Relaxed crystal structures

BaAu5Ga3 (Cmcm), relaxed in r2SCAN:
{"group": "Cmcm", "cell": {"a": 4.152, "b": 13.464, "c": 13.506}, "sites": [["Ba", "4c", 0, 0.1662, 0.25], ["Au", "4a", 0, 0, 0], ["Au", "8f", 0, 0.1983, 0.58], ["Au", "8f", 0, 0.4671, 0.1496], ["Ga", "4c", 0, 0.8875, 0.25], ["Ga", "8f", 0, 0.3768, 0.532]]}

CuGeAs2 (I-42d), relaxed in r2SCAN:
{"group": "I-42d", "cell": {"a": 5.582, "c": 10.927}, "sites": [["Cu", "4a", 0, 0, 0], ["Ge", "4b", 0, 0, 0.5], ["As", "8d", 0.2334, 0.25, 0.125]]}

ErMgNi (Cmcm), relaxed in r2SCAN:
{"group": "Cmcm", "cell": {"a": 3.587, "b": 17.58, "c": 3.891}, "sites": [["Er", "4c", 0, 0.0861, 0.25], ["Mg", "4c", 0, 0.2973, 0.25], ["Ni", "4c", 0, 0.4574, 0.25]]}

Ag5InSn (C2/c), relaxed in r2SCAN:
{"group": "C2/c", "cell": {"a": 12.341, "b": 8.062, "c": 5.481, "beta": 99.07}, "sites": [["Ag", "4e", 0, 0.6093, 0.25], ["Ag", "8f", 0.1027, 0.0603, 0.6551], ["Ag", "8f", 0.1918, 0.4074, 0.5227], ["In", "4e", 0, 0.2557, 0.25], ["Sn", "4c", 0.25, 0.25, 0]]}

Ag5InSn (P21/m), relaxed in r2SCAN:
{"group": "P2_1/m", "cell": {"a": 5.2, "b": 4.817, "c": 10.888, "beta": 104.21}, "sites": [["In", "2e", 0.0549, 0.25, 0.9212], ["Ag", "2e", 0.6108, 0.25, 0.0695], ["Ag", "2e", 0.1897, 0.25, 0.2152], ["Sn", "2e", 0.7554, 0.25, 0.3563], ["Ag", "2e", 0.338, 0.25, 0.5017], ["Ag", "2e", 0.9007, 0.25, 0.6414], ["Ag", "2e", 0.4882, 0.25, 0.7859]]}

Tb2CuGe3 (Fmmm), relaxed in r2SCAN:
{"group": "Fmmm", "cell": {"a": 8.144, "b": 8.229, "c": 14.224}, "sites": [["Tb", "8f", 0.25, 0.25, 0.25], ["Tb", "8g", 0.2425, 0, 0], ["Cu", "8i", 0, 0, 0.3325], ["Ge", "8i", 0, 0, 0.1703], ["Ge", "16m", 0, 0.2389, 0.4145]]}
